Relaxed surfaces of CaAs4GeSn3Na (R3m)

Miller indices refer to the conventional cell with roughly a = 4.0 Å, c = 52.9 Å. A slab's termination, or an adsorbate's site, needn't be the most stable one. Unless it was free, the lattice is the bulk crystal's, which may come from another functional.

A (10-14) slab (16 As, 4 Ca, 4 Ge, 4 Na and 12 Sn atoms), relaxed in r2SCAN+rVV10 with the first 16 atoms held:
40
Lattice="4.0197 0 0 0 18.2465 0 0 0 27.9654" pbc="T T F"
As 0 15.251 11.629
As 0 5.842 11.705
Na 2.01 8.037 12.327
Ca 2.01 17.362 12.274
As 0 1.242 12.915
As 0 10.281 12.937
Ge 2.01 2.734 13.722
Sn 2.01 11.866 13.72
Sn 0 14.437 14.243
Sn 0 5.134 14.291
As 2.01 16.137 14.996
As 2.01 6.728 15.071
Ca 0 0.001 15.641
Na 0 8.923 15.694
As 2.01 2.128 16.281
As 2.01 11.166 16.303
Sn 0 12.517 7.75
Sn 0 3.145 7.957
As 2.01 14.315 8.193
As 2.01 4.884 8.351
Na 0 7.131 8.913
Ca 0 16.382 8.944
As 2.01 9.34 9.397
As 2.01 0.239 9.561
Sn 0 10.741 10.298
Ge 0 1.61 10.378
Sn 2.01 13.553 10.824
Sn 2.01 4.253 10.958
Ge 0 3.593 16.981
Sn 0 12.762 17.086
Sn 2.01 6.337 17.724
Sn 2.01 15.608 17.696
As 0 17.203 18.446
As 0 7.786 18.533
Ca 2.01 0.992 18.986
Na 2.01 9.896 19.142
As 0 3.128 19.454
As 0 12.13 19.692
Ge 2.01 4.666 19.968
Sn 2.01 13.844 20.166

A (1 0 -1 10) slab (16 As, 4 Ca, 4 Ge, 4 Na and 12 Sn atoms), relaxed in r2SCAN+rVV10 with the first 20 atoms held:
40
Lattice="4.0197 0 0 0 21.1197 0 0 0 24.0799" pbc="T T F"
Sn 2.01 7.5 10.419
As 2.01 3.144 10.505
Ca 2.01 11.557 10.528
As 0 13.777 10.457
Sn 0 17.905 10.521
Na 0 0.823 10.643
As 0 9.351 10.59
Sn 0 4.896 10.742
Ge 2.01 15.448 10.747
As 2.01 19.664 10.753
Sn 0 9.412 13.327
As 0 5.057 13.414
Ca 0 13.47 13.437
As 2.01 15.69 13.366
Sn 2.01 19.817 13.429
As 2.01 11.263 13.499
Na 2.01 2.736 13.551
As 0 0.457 13.661
Sn 2.01 6.809 13.65
Ge 0 17.361 13.656
As 0 1.105 7.471
As 2.01 11.751 7.599
Na 2.01 20.025 7.6
As 2.01 7.362 7.671
Ca 0 9.596 7.654
Sn 0 5.534 7.809
As 0 17.728 7.803
Sn 2.01 2.701 7.858
Ge 0 13.345 7.887
Sn 2.01 15.977 7.949
Ge 2.01 19.218 16.112
As 0 17.617 16.184
Sn 0 0.919 16.286
Sn 0 8.806 16.253
Sn 2.01 11.581 16.266
Ca 2.01 15.42 16.331
As 2.01 7.054 16.36
As 0 13.354 16.436
Na 0 4.713 16.573
As 2.01 2.495 16.737

A (1 0 -1 22) slab (24 As, 6 Ca, 6 Ge, 6 Na and 18 Sn atoms), relaxed in r2SCAN+rVV10 with the first 25 atoms held:
60
Lattice="4.0197 0 0 0 31.0339 0 0 0 27.7532" pbc="T T F"
As 2.01 8.501 11.638
As 0 15.418 11.835
As 0 23.85 11.881
As 2.01 30.885 11.907
Sn 0 6.72 12.173
Sn 2.01 22.132 12.325
Ca 2.01 13.386 12.733
Na 0 28.785 12.904
Sn 2.01 4.428 13.448
Ge 0 19.94 13.456
As 0 11.364 13.617
As 2.01 18.281 13.814
As 0 2.715 13.886
As 2.01 26.713 13.86
Sn 2.01 9.584 14.152
Sn 0 24.995 14.305
Ca 0 16.25 14.712
Na 2.01 0.615 14.884
Sn 0 7.292 15.428
Ge 2.01 22.803 15.436
As 2.01 14.228 15.597
As 0 21.145 15.794
As 0 29.577 15.84
As 2.01 5.578 15.866
Sn 0 12.448 16.132
Ge 2.01 11.227 7.594
As 2.01 24.967 7.735
As 0 9.642 7.973
Sn 0 26.535 7.989
Ca 2.01 7.721 8.783
Na 0 23 8.909
Sn 2.01 29.959 9.317
Ge 0 14.223 9.513
As 0 5.615 9.655
As 2.01 20.967 9.844
As 2.01 12.596 9.91
As 0 28.215 9.961
Sn 2.01 3.989 10.459
Sn 0 19.418 10.644
Ca 0 10.577 10.712
Na 2.01 25.989 10.875
Sn 0 1.558 11.466
Ge 2.01 17.085 11.518
Sn 2.01 27.849 16.293
Ca 2.01 19.093 16.816
Na 0 3.413 16.889
Ge 0 25.396 17.036
Sn 2.01 10.055 17.134
As 0 17.103 17.562
As 2.01 23.948 17.705
As 2.01 1.226 17.803
As 0 8.49 17.879
Sn 2.01 15.343 18.132
Sn 0 30.507 18.428
Ca 0 21.943 18.701
Na 2.01 6.437 18.85
As 2.01 20.119 19.564
Sn 2.01 2.909 19.773
As 0 4.487 19.992
Sn 0 18.39 20.108

A (0001) slab (4 As, 1 Ca, 1 Ge, 1 Na and 3 Sn atoms), relaxed in r2SCAN+rVV10 with the first 4 atoms held:
10
Lattice="4.0197 0 0 -2.0099 3.4812 0 0 0 30.3135" pbc="T T F"
As 0 0 12.734
Ge 0 2.321 13.971
Sn 2.01 1.16 16.148
As 0 0 17.49
Sn 0 0 7.508
As 0 2.321 8.979
Ca 2.01 1.16 10.837
Na 0 2.321 19.463
As 2.01 1.16 21.395
Sn 0 0 22.73

A (0001) slab (4 As, 1 Ca, 1 Ge, 1 Na and 3 Sn atoms), relaxed in r2SCAN+rVV10 with the first 4 atoms held:
10
Lattice="4.0197 0 0 -2.0099 3.4812 0 0 0 30.4896" pbc="T T F"
As 0 0 12.832
Sn 0 2.321 14.166
Sn 2.01 1.16 16.519
As 0 0 17.971
Sn 0 0 7.573
As 0 2.321 8.914
Na 2.01 1.16 10.818
Ca 0 2.321 19.834
As 2.01 1.16 21.726
Ge 0 0 22.981

A (1 0 -1 16) slab (20 As, 5 Ca, 5 Ge, 5 Na and 15 Sn atoms), relaxed in r2SCAN+rVV10 with the first 18 atoms held:
50
Lattice="4.0197 0 0 0 25.6144 0 0 0 26.2399" pbc="T T F"
As 0 16.292 11.147
As 0 3.281 11.362
Sn 2.01 14.45 11.401
Sn 2.01 1.515 11.535
Sn 0 11.989 12.307
Ge 0 24.789 12.313
As 2.01 23.096 12.411
As 2.01 10.228 12.474
Ca 0 20.95 12.984
Na 0 7.999 13.135
As 2.01 18.815 13.546
As 2.01 5.805 13.76
Sn 0 16.974 13.799
Sn 0 4.039 13.933
Ge 2.01 1.698 14.712
Sn 2.01 14.512 14.705
As 0 0.005 14.809
As 0 12.751 14.873
As 2.01 4.919 7.606
Ge 0 19.613 7.578
Sn 0 6.53 7.72
As 2.01 17.988 7.691
Na 0 2.824 8.197
Ca 0 15.97 8.199
As 2.01 13.767 8.737
As 2.01 0.727 8.92
Sn 0 12.045 9.285
Sn 0 24.682 9.46
Sn 2.01 9.506 9.867
Ge 2.01 22.234 9.977
As 0 7.742 10.102
As 0 20.568 10.076
Ca 2.01 18.451 10.559
Na 2.01 5.462 10.65
Ca 2.01 23.485 15.487
Na 2.01 10.509 15.575
As 0 21.403 15.929
As 0 8.236 16.163
Sn 2.01 19.594 16.179
Sn 2.01 6.451 16.394
Ge 0 3.977 16.697
Sn 0 17.035 16.803
As 2.01 2.455 17.137
As 2.01 15.364 17.29
Ca 0 0.336 17.814
Na 0 13.238 18.042
As 2.01 24.02 18.389
Sn 0 9.525 18.491
As 2.01 11.136 18.59
Sn 0 22.232 18.652

A (10-17) slab (16 As, 4 Ca, 4 Ge, 4 Na and 12 Sn atoms), relaxed in r2SCAN+rVV10 with the first 14 atoms held:
40
Lattice="4.0197 0 0 -2.0099 19.426 0 0 0 27.5987" pbc="T T F"
As 2.01 17.266 11.65
Ge 0 18.875 12.187
Sn 0 1.911 12.331
As 2.01 3.616 12.824
Na 0 5.885 13.056
As 2.01 8.201 13.268
Sn 0 9.898 13.764
Sn 2.01 12.521 13.835
As 0 14.325 14.281
Ca 2.01 16.515 14.55
As 0 18.721 14.813
Ge 0 0.904 15.349
Sn 2.01 3.367 15.493
As 0 5.071 15.986
Sn 2.01 9.524 7.765
As 0 11.368 7.903
Ca 2.01 13.532 8.285
As 0 15.716 8.508
Ge 2.01 17.232 9.046
Sn 2.01 0.405 9.5
As 0 2.161 9.619
Na 2.01 4.485 9.784
As 0 6.681 9.955
Sn 2.01 8.22 10.59
Sn 0 11.047 10.626
As 2.01 12.853 11.137
Ca 0 15.055 11.366
Na 2.01 7.359 16.404
As 0 9.647 16.43
Sn 2.01 11.352 16.931
Sn 0 14.22 17.027
As 2.01 15.931 17.492
Ca 0 17.986 17.7
As 0 0.764 17.886
Ge 2.01 2.358 18.051
Sn 0 5.115 18.653
As 2.01 6.546 19.45
Na 0 8.856 19.461
As 2.01 11.145 19.614
Sn 0 12.914 19.797

A (1 0 -1 19) slab (20 As, 5 Ca, 5 Ge, 5 Na and 15 Sn atoms), relaxed in r2SCAN+rVV10 with the first 20 atoms held:
50
Lattice="4.0197 0 0 -2.0099 28.2397 0 0 0 26.9601" pbc="T T F"
As 0 26.209 11.658
Ca 2.01 15.712 11.775
Sn 2.01 6.726 11.861
Sn 2.01 24.465 11.981
As 0 4.986 12.177
As 0 13.633 12.515
Sn 2.01 11.82 12.924
Na 2.01 2.821 13.025
Ge 0 22.199 12.956
As 2.01 20.519 13.197
As 0 0.688 13.834
Sn 0 9.444 14.036
Ca 0 18.43 13.95
Sn 0 27.182 14.157
As 2.01 7.704 14.353
As 2.01 16.351 14.691
Sn 0 14.537 15.099
Ge 2.01 24.916 15.131
Na 0 5.539 15.2
As 0 23.237 15.372
As 2.01 27.615 7.613
Sn 2.01 0.926 7.961
Na 0 25.556 8.63
Ge 0 16.6 8.681
As 2.01 14.994 8.953
As 2.01 23.475 9.432
Sn 0 4.25 9.529
Ca 0 13.028 9.63
As 2.01 2.465 10.048
Sn 0 21.865 10.114
As 2.01 10.851 10.366
Na 0 0.166 10.793
Ge 2.01 19.453 10.843
Sn 0 9.15 11.049
As 0 17.8 11.071
Sn 2.01 12.117 15.903
As 2.01 3.299 16.016
Ca 2.01 21.102 16.245
Sn 0 1.538 16.408
As 0 10.487 16.539
As 0 19.068 16.86
Ge 0 27.337 16.917
Sn 2.01 17.268 17.297
Na 2.01 8.377 17.363
As 2.01 25.86 17.488
Sn 2.01 4.779 18.202
As 0 6.38 18.27
Ca 0 23.787 18.336
As 2.01 21.92 19.068
Sn 0 20.153 19.483

A (01-12) slab (12 As, 3 Ca, 3 Ge, 3 Na and 9 Sn atoms), relaxed in r2SCAN+rVV10 with the first 14 atoms held:
30
Lattice="4.0197 0 0 0 17.7982 0 0 0 27.3674" pbc="T T F"
As 2.01 0.819 11.643
As 0 9.632 11.631
As 2.01 5.535 12.263
As 0 14.727 12.301
Ge 0 1.895 12.954
Sn 2.01 10.803 12.956
Na 0 7.332 13.669
Ca 2.01 16.437 13.697
Sn 2.01 3.902 14.389
Sn 0 12.985 14.413
As 0 0.366 15.094
As 2.01 9.178 15.083
As 0 5.081 15.714
As 2.01 14.273 15.753
Sn 0 13.774 7.7
As 2.01 10.203 8.007
As 2.01 15.284 8.772
Sn 0 11.086 9.38
Na 2.01 7.985 10.177
Ca 0 16.918 10.303
Sn 2.01 13.518 10.862
Sn 0 4.121 11.167
Sn 0 10.55 16.235
Ge 2.01 1.426 16.342
Na 2.01 6.827 17.064
Ca 0 15.92 17.062
Sn 0 3.718 18.042
As 2.01 17.711 18.371
Ge 0 1.203 19.333
As 2.01 4.826 19.258

A (1 0 -1 16) slab (20 As, 5 Ca, 5 Ge, 5 Na and 15 Sn atoms), relaxed in r2SCAN+rVV10 with the first 20 atoms held:
50
Lattice="4.0197 0 0 0 25.6144 0 0 0 28.6312" pbc="T T F"
Sn 0 6.561 12.3
Ge 0 19.361 12.307
As 2.01 17.668 12.404
As 2.01 4.8 12.467
Ca 0 15.522 12.977
Na 0 2.571 13.128
As 2.01 13.387 13.539
As 2.01 0.377 13.753
Sn 0 11.546 13.792
Sn 0 24.225 13.926
Sn 2.01 9.084 14.698
Ge 2.01 21.884 14.705
As 0 20.191 14.802
As 0 7.323 14.866
Ca 2.01 18.045 15.376
Na 2.01 5.094 15.527
As 0 15.911 15.937
As 0 2.9 16.151
Sn 2.01 14.069 16.19
Sn 2.01 1.134 16.325
Ge 0 14.166 7.562
As 2.01 12.549 7.69
Ca 0 10.51 8.23
As 2.01 8.277 8.688
Sn 0 6.545 9.281
Ge 2.01 16.85 9.922
As 0 2.169 9.963
Sn 2.01 3.815 9.97
As 0 15.184 10.058
Ca 2.01 13.061 10.535
Na 2.01 0.099 10.651
As 0 10.908 11.158
Sn 2.01 9.065 11.324
As 0 23.454 11.338
Sn 2.01 21.772 11.878
Ge 0 24.271 16.676
Sn 0 11.583 17.11
As 2.01 22.715 17.1
As 2.01 9.804 17.302
Ca 0 20.589 17.742
Na 0 7.59 17.941
As 2.01 18.621 18.322
As 2.01 5.253 18.507
Sn 0 16.849 18.556
Sn 0 3.414 18.856
Sn 2.01 14.181 19.192
As 0 12.506 19.691
Na 2.01 10.308 20.302
Sn 2.01 6.654 20.671
As 0 8.126 21.255

A (10-17) slab (16 As, 4 Ca, 4 Ge, 4 Na and 12 Sn atoms), relaxed in r2SCAN+rVV10 with the first 15 atoms held:
40
Lattice="4.0197 0 0 -2.0099 19.426 0 0 0 27.5251" pbc="T T F"
As 0 12.568 11.609
Sn 2.01 14.265 12.105
Sn 0 16.887 12.176
As 2.01 18.692 12.623
Ca 2.01 1.456 12.892
As 0 3.662 13.154
Ge 2.01 5.271 13.691
Sn 0 7.734 13.835
As 2.01 9.438 14.327
Na 0 11.708 14.56
As 2.01 14.023 14.772
Sn 0 15.721 15.268
Sn 2.01 18.343 15.338
As 2.01 0.721 15.785
Ca 0 2.912 16.054
Sn 0 4.692 7.934
As 2.01 6.475 8.025
Na 0 8.764 8.149
As 2.01 11.051 8.207
Sn 0 12.539 8.914
Sn 2.01 15.341 9.302
As 0 17.17 9.435
Ca 2.01 19.381 9.761
As 2.01 2.094 10.032
Ge 0 3.601 10.591
Sn 2.01 6.344 10.705
As 0 8.037 11.177
Na 2.01 10.305 11.224
As 2.01 5.084 16.224
Ge 0 6.652 16.691
Sn 2.01 9.527 17.005
As 0 11.105 17.527
Na 2.01 13.228 17.871
As 0 15.584 17.99
Sn 2.01 17.331 18.138
Sn 2.01 0.655 18.566
As 0 2.373 19.006
Ca 2.01 4.479 19.127
As 0 6.644 19.205
Ge 2.01 8.244 19.469

A (12-32) slab (32 As, 8 Ca, 8 Ge, 8 Na and 24 Sn atoms), relaxed in r2SCAN+rVV10 with the first 32 atoms held:
80
Lattice="10.6352 0 0 -4.5579 17.668 0 0 0 26.3016" pbc="T T F"
Na 7.597 8.431 11.179
Ca 5.318 17.473 11.189
Sn -0.76 5.106 11.452
Sn -3.039 14.126 11.462
As 1.519 1.675 11.721
As -0.76 10.421 11.717
As 1.519 6.425 11.957
As -0.76 15.554 11.972
Ge 3.798 2.889 12.22
Sn 1.519 11.732 12.221
Na 3.798 8.365 12.493
Ca 1.519 17.407 12.503
Sn 6.077 5.041 12.767
Sn 3.798 14.06 12.776
As 8.356 1.609 13.035
As 6.077 10.356 13.031
As 8.356 6.36 13.271
As 6.077 15.489 13.286
Ge 0 2.823 13.535
Sn -2.279 11.667 13.535
Na 0 8.3 13.807
Ca -2.279 17.342 13.817
Sn 2.279 4.976 14.081
Sn 0 13.995 14.09
As 4.558 1.544 14.349
As 2.279 10.291 14.345
As 4.558 6.295 14.585
As 2.279 15.424 14.6
Ge 6.837 2.758 14.849
Sn 4.558 11.602 14.849
Na 6.837 8.235 15.121
Ca 4.558 17.277 15.131
Sn -2.019 14.226 7.659
Sn 0.314 4.93 7.855
As 0.098 15.823 7.943
As 2.405 6.499 8.008
Na 4.512 8.573 8.627
Ca 2.194 17.629 8.717
Sn 6.931 4.822 9.037
As 6.782 10.486 8.985
Sn 4.645 14.021 8.991
As 8.995 1.744 9.154
As -1.522 6.378 9.234
As -3.791 15.568 9.294
Na 0.737 8.394 9.74
Sn -1.866 11.916 9.812
Ca -1.518 17.382 9.81
Ge 0.266 3.032 10.004
Sn 0.754 14.305 10.046
Sn 3.111 5.288 10.171
As 2.889 10.443 10.389
As 5.196 1.687 10.462
As 5.45 6.471 10.589
As 3.112 15.61 10.632
Sn 5.201 11.581 10.767
Ge 7.454 2.703 10.882
Sn 9.243 5.176 15.548
As 0.669 1.514 15.607
Sn 6.931 14.196 15.605
As -1.607 10.268 15.716
As 0.93 6.282 15.917
As -1.376 15.426 15.949
Ge 3.007 2.615 16.078
Sn 0.748 11.464 16.19
Sn 5.73 4.819 16.429
Na 3.092 8.265 16.523
Sn 3.424 13.864 16.484
Ca 0.751 17.346 16.471
As 7.56 1.534 16.892
As 5.361 10.272 17.031
Ge 9.709 2.89 17.107
As 7.648 6.296 17.305
As 5.347 15.443 17.347
Sn 7.543 11.795 17.351
Ca -2.981 17.175 17.596
Na -0.695 8.104 17.679
As 3.684 1.428 18.139
As 1.432 10.089 18.284
Ge 5.781 2.767 18.362
Sn 3.536 11.579 18.54

A (10-11) slab (12 As, 3 Ca, 3 Ge, 3 Na and 9 Sn atoms), relaxed in r2SCAN+rVV10 with the first 11 atoms held:
30
Lattice="4.0197 0 0 -2.0099 17.6843 0 0 0 26.175" pbc="T T F"
Na 0 8.749 11.358
Ge 0 3.278 11.718
As 2.01 15.964 12.046
As 2.01 10.836 12.384
Sn 2.01 5.526 12.733
Ca 2.01 0.229 13.081
Sn 0 12.244 13.454
As 0 6.941 13.803
As 0 2.195 14.115
Sn 2.01 14.667 14.457
Na 2.01 8.978 14.832
Sn 2.01 14.093 7.621
As 0 11.243 8.485
As 0 15.78 8.494
Sn 0 5.186 9.571
Ca 0 0.039 9.661
Sn 2.01 11.937 9.971
As 2.01 6.775 10.32
As 2.01 2.016 10.649
Sn 0 14.509 10.885
Ge 2.01 3.438 15.151
As 0 16.114 15.554
As 0 11.114 15.914
Sn 0 5.886 16.271
Ca 0 0.357 16.461
Sn 2.01 12.691 16.756
As 2.01 2.35 17.421
As 2.01 7.128 17.412
Na 0 9.037 17.95
Ge 0 3.796 18.148

A (2 0 -2 11) slab (28 As, 7 Ca, 7 Ge, 7 Na and 21 Sn atoms), relaxed in r2SCAN+rVV10 with the first 27 atoms held:
70
Lattice="4.0197 0 0 -2.0099 37.5298 0 0 0 27.7637" pbc="T T F"
Na 2.01 10.075 11.841
Ge 2.01 23.092 12.07
As 2.01 36.555 12.136
As 0 12.365 12.247
Sn 0 25.533 12.42
Ca 2.01 1.185 12.589
Sn 2.01 14.014 12.885
As 0 3.361 13.036
As 2.01 27.19 13.055
Sn 0 16.621 13.176
Na 0 29.432 13.478
Ge 2.01 4.919 13.706
As 2.01 18.382 13.773
As 2.01 31.722 13.884
Sn 0 7.36 14.057
Ca 0 20.542 14.226
Sn 0 33.371 14.522
As 2.01 9.017 14.692
As 2.01 22.717 14.673
Sn 2.01 35.978 14.813
Na 0 11.259 15.115
Ge 0 24.276 15.343
As 2.01 0.209 15.41
As 2.01 13.549 15.521
Sn 2.01 26.717 15.694
Ca 0 2.369 15.863
Sn 0 15.198 16.158
Sn 0 4.805 7.925
As 2.01 6.575 8.162
Na 0 8.842 8.484
Sn 2.01 33.484 8.488
As 2.01 11.089 8.803
As 0 35.322 8.785
Ca 2.01 37.454 9.348
Sn 2.01 24.344 9.486
Sn 0 12.537 9.576
As 2.01 2.059 9.791
As 0 26.085 9.766
Sn 2.01 15.391 10.191
Na 2.01 28.327 10.158
As 0 30.577 10.343
Ge 0 3.504 10.479
As 0 17.195 10.467
Sn 2.01 6.218 10.82
Ca 2.01 19.433 10.999
Sn 2.01 31.981 11.229
As 0 7.869 11.428
As 0 21.581 11.395
Sn 0 34.784 11.458
As 2.01 4.516 16.216
As 0 28.298 16.361
Sn 2.01 18.053 16.496
Ge 0 6.036 16.816
Na 2.01 30.478 16.784
As 0 19.689 17.137
As 0 32.935 17.216
Sn 2.01 8.858 17.365
Ca 2.01 21.768 17.453
Sn 2.01 34.661 17.505
As 0 23.898 17.841
As 0 10.374 18.037
Ge 2.01 25.471 18.194
Sn 0 37.416 18.164
Na 2.01 12.483 18.523
As 0 1.56 18.758
As 0 14.747 18.809
Ca 2.01 3.649 19.054
Sn 2.01 16.495 19.117
As 0 5.803 19.318
Ge 2.01 7.376 19.719

A (20-25) slab (28 As, 7 Ca, 7 Ge, 7 Na and 21 Sn atoms), relaxed in r2SCAN+rVV10 with the first 35 atoms held:
70
Lattice="4.0197 0 0 -2.0099 35.7662 0 0 0 28.8572" pbc="T T F"
Sn 0 5.238 11.834
As 0 19.659 11.815
Sn 2.01 11.995 11.899
Na 2.01 26.479 11.87
As 0 33.726 11.855
Ca 0 0.001 12.695
Sn 0 14.504 12.663
As 0 28.655 12.688
As 2.01 6.751 12.761
Ge 2.01 21.068 12.76
As 2.01 2.058 13.533
Na 0 8.878 13.588
As 2.01 16.126 13.572
Sn 0 23.404 13.551
Sn 2.01 30.16 13.617
As 2.01 11.054 14.406
Ca 0 18.166 14.413
Sn 0 32.67 14.38
Ge 0 3.467 14.477
As 2.01 24.917 14.479
Sn 2.01 5.803 15.269
Sn 0 12.559 15.334
As 2.01 20.223 15.25
Na 0 27.043 15.305
As 2.01 34.291 15.29
Ca 2.01 0.565 16.13
Sn 2.01 15.069 16.098
As 2.01 29.22 16.123
As 0 7.316 16.196
Ge 0 21.633 16.195
As 0 2.623 16.968
Na 2.01 9.443 17.023
As 0 16.69 17.007
Sn 2.01 23.969 16.987
Sn 0 30.725 17.052
Sn 0 31.343 7.579
As 2.01 33.087 8.332
Sn 2.01 4.511 8.788
As 2.01 28.634 8.769
As 0 6.212 9.333
Ca 0 35.092 9.276
Sn 2.01 13.887 9.439
As 0 1.381 10.094
As 0 15.587 10.134
Na 2.01 8.442 10.179
Sn 0 29.496 10.17
Sn 2.01 22.748 10.432
As 0 10.677 10.832
Sn 2.01 32.127 10.873
Ge 2.01 2.674 11.03
Ca 2.01 17.64 11.022
As 0 24.402 11.031
Ge 2.01 3.999 17.837
Ca 2.01 18.644 17.77
As 0 11.701 17.908
As 0 25.384 17.945
Sn 2.01 33.474 17.919
As 0 20.714 18.548
Sn 2.01 13.35 18.582
Na 2.01 27.501 18.725
Sn 0 6.59 18.777
As 0 34.985 18.818
Ge 2.01 22.198 19.175
Ca 0 1.195 19.541
As 0 29.752 19.551
As 2.01 7.937 19.782
As 2.01 3.251 20.241
Na 0 9.879 20.167
Sn 2.01 31.416 20.191
Ge 0 4.745 20.864

A (1 0 -1 19) slab (20 As, 5 Ca, 5 Ge, 5 Na and 15 Sn atoms), relaxed in r2SCAN+rVV10 with the first 16 atoms held:
50
Lattice="4.0197 0 0 -2.0099 28.2397 0 0 0 25.865" pbc="T T F"
As 0 1.207 11.082
As 0 9.854 11.42
Sn 2.01 8.041 11.829
Ge 0 18.42 11.861
Na 0 27.282 11.93
As 2.01 16.74 12.102
As 2.01 25.148 12.739
Sn 0 5.665 12.941
Ca 0 14.651 12.855
Sn 0 23.403 13.062
As 2.01 3.925 13.258
As 2.01 12.572 13.596
Sn 0 10.758 14.004
Ge 2.01 21.137 14.036
Na 0 1.76 14.105
As 0 19.458 14.277
Ge 0 12.847 7.581
As 2.01 11.244 7.837
Na 0 21.637 7.797
As 2.01 19.664 8.323
Ca 0 9.268 8.526
As 0 26.428 8.78
Sn 2.01 28.063 8.778
Sn 0 18.034 9.018
As 2.01 7.117 9.221
Ge 2.01 15.645 9.751
Sn 0 5.464 9.94
Na 2.01 24.603 9.887
As 0 14.015 9.988
As 0 22.443 10.571
Sn 2.01 2.962 10.732
Ca 2.01 11.945 10.663
Sn 2.01 20.66 10.9
As 0 27.768 14.892
Sn 2.01 8.425 15.148
Ca 2.01 17.361 15.149
Sn 2.01 26.011 15.319
As 0 6.656 15.396
As 0 15.329 15.752
Ge 0 23.577 15.825
Sn 2.01 13.517 16.172
Na 2.01 4.672 16.375
As 2.01 22.098 16.381
Sn 0 10.969 16.988
Sn 2.01 1.001 17.088
As 0 2.597 17.154
Ca 0 20.031 17.248
As 2.01 9.388 17.664
As 2.01 18.165 17.979
Sn 0 16.395 18.381

A (01-11) slab (36 As, 9 Ca, 9 Ge, 9 Na and 27 Sn atoms), relaxed in r2SCAN+rVV10 with the first 49 atoms held:
90
Lattice="4.0197 0 0 -2.0099 53.053 0 0 0 29.3387" pbc="T T F"
As 0 27.911 11.9
Sn 2.01 46.927 11.987
Sn 2.01 13.906 12.142
As 0 33.039 12.237
Ca 2.01 52.597 12.36
As 2.01 19.118 12.484
Ge 0 38.037 12.566
Sn 0 4.84 12.708
As 2.01 23.864 12.796
Na 0 43.509 12.925
As 0 10.151 13.058
Sn 2.01 29.166 13.145
Sn 0 49.198 13.299
As 0 15.279 13.395
Ca 2.01 34.836 13.518
As 2.01 1.358 13.642
Ge 0 20.277 13.723
Sn 2.01 40.133 13.866
As 2.01 6.104 13.954
Na 0 25.748 14.083
As 2.01 45.443 14.215
Sn 2.01 11.406 14.303
Sn 0 31.438 14.457
As 2.01 50.571 14.553
Ca 2.01 17.076 14.676
As 0 36.65 14.8
Ge 0 2.516 14.881
Sn 2.01 22.373 15.024
As 0 41.396 15.112
Na 0 7.988 15.241
As 2.01 27.683 15.373
Sn 0 46.699 15.461
Sn 0 13.677 15.615
As 2.01 32.811 15.711
Ca 0 52.369 15.834
As 0 18.89 15.958
Ge 2.01 37.809 16.039
Sn 2.01 4.612 16.182
As 0 23.636 16.27
Na 2.01 43.28 16.399
As 2.01 9.922 16.531
Sn 0 28.938 16.619
Sn 2.01 48.97 16.773
As 2.01 15.051 16.868
Ca 0 34.608 16.992
As 0 1.129 17.116
Ge 2.01 20.048 17.197
Sn 0 39.905 17.34
As 0 5.875 17.428
Sn 0 31.808 7.713
As 2.01 28.277 8.226
As 2.01 33.383 8.691
Sn 0 14.013 8.875
As 2.01 10.524 9.378
Sn 0 29.215 9.559
As 2.01 15.534 9.912
Sn 2.01 49.291 9.901
Ca 0 35.118 10.12
As 0 46.401 10.421
Na 2.01 26.192 10.537
Sn 0 11.444 10.723
Sn 0 40.207 10.689
Sn 2.01 31.746 10.885
As 0 50.776 11.068
Ca 0 17.323 11.253
As 2.01 36.938 11.342
As 2.01 41.684 11.641
Na 2.01 8.435 11.689
Sn 0 22.38 11.798
Na 2.01 25.457 17.517
Sn 0 11.367 17.597
As 0 45.244 17.757
Ca 0 16.782 18.062
As 0 50.258 18.055
As 2.01 36.427 18.154
Ge 2.01 2.255 18.286
Na 2.01 7.727 18.639
As 2.01 41.017 18.641
Sn 0 22.428 18.68
Sn 2.01 46.705 18.789
Ge 0 37.736 19.095
Ca 2.01 52.052 19.198
As 2.01 18.635 19.294
Na 0 42.835 19.447
Sn 0 4.632 19.831
As 2.01 23.602 19.832
Ge 0 20 20.148
As 2.01 0.878 20.398
As 2.01 5.868 20.924
Ge 0 2.225 21.283

A (10-12) slab (36 As, 9 Ca, 9 Ge, 9 Na and 27 Sn atoms), relaxed in r2SCAN+rVV10 with the first 42 atoms held:
90
Lattice="4.0197 0 0 0 53.3945 0 0 0 27.9834" pbc="T T F"
Ca 0 0.001 11.678
Na 2.01 26.492 11.705
As 0 33.736 11.923
As 2.01 6.746 11.961
Sn 0 14.498 12.112
Sn 2.01 41.011 12.136
Ge 2.01 21.055 12.42
Sn 0 47.762 12.419
As 2.01 2.03 12.581
As 0 28.64 12.593
Ca 2.01 35.748 12.828
Na 0 8.845 12.855
As 2.01 16.089 13.073
As 0 42.493 13.112
Sn 0 23.364 13.287
Sn 2.01 50.245 13.262
Ge 0 3.408 13.57
Sn 2.01 30.115 13.569
As 2.01 10.994 13.743
As 0 37.778 13.732
Ca 0 18.102 13.979
Na 2.01 44.592 14.006
As 0 51.837 14.224
As 2.01 24.847 14.262
Sn 2.01 5.717 14.437
Sn 0 32.599 14.413
Sn 0 12.468 14.72
Ge 2.01 39.156 14.721
As 2.01 20.131 14.882
As 0 46.741 14.894
Ca 2.01 0.455 15.129
Na 0 26.945 15.156
As 0 7.2 15.413
As 2.01 34.19 15.374
Sn 2.01 14.952 15.563
Sn 0 41.465 15.588
Ge 0 21.509 15.871
Sn 2.01 48.216 15.87
As 0 2.484 16.033
As 2.01 29.094 16.044
Na 2.01 9.299 16.307
Ca 0 36.202 16.28
Sn 0 31.49 7.607
As 2.01 33.239 8.353
As 2.01 28.748 8.692
Sn 2.01 13.933 8.81
Sn 0 40.402 9.113
Ca 0 35.204 9.393
As 0 15.628 9.627
As 2.01 42.091 9.669
As 0 11.113 9.838
Sn 0 49.717 9.966
Sn 0 29.565 10.118
Sn 2.01 22.817 10.158
As 2.01 37.243 10.237
Ca 2.01 17.681 10.579
Na 0 44.308 10.558
As 0 24.453 10.8
As 2.01 51.386 10.751
Sn 2.01 32.2 10.857
As 2.01 46.543 11.238
Sn 0 5.125 11.285
Sn 2.01 11.906 11.266
Ge 0 38.463 11.273
As 0 19.722 11.434
As 0 16.467 16.572
As 2.01 42.854 16.59
Sn 2.01 23.979 16.799
Sn 0 30.725 16.806
Sn 0 50.928 16.822
Ge 2.01 3.814 16.973
As 2.01 38.218 17.066
As 0 11.515 17.25
Ca 2.01 18.457 17.342
Na 0 44.898 17.477
Ge 0 39.682 17.753
As 2.01 52.39 17.796
Sn 0 6.355 17.948
As 0 25.282 17.868
Sn 2.01 13.141 17.994
As 0 20.517 18.188
Na 2.01 27.222 18.27
As 2.01 47.131 18.337
Ca 0 0.969 18.556
Ge 2.01 22.006 18.807
As 2.01 7.69 18.979
Sn 0 48.771 19.008
As 2.01 2.986 19.352
Na 0 9.61 19.444
Ge 0 4.468 19.997
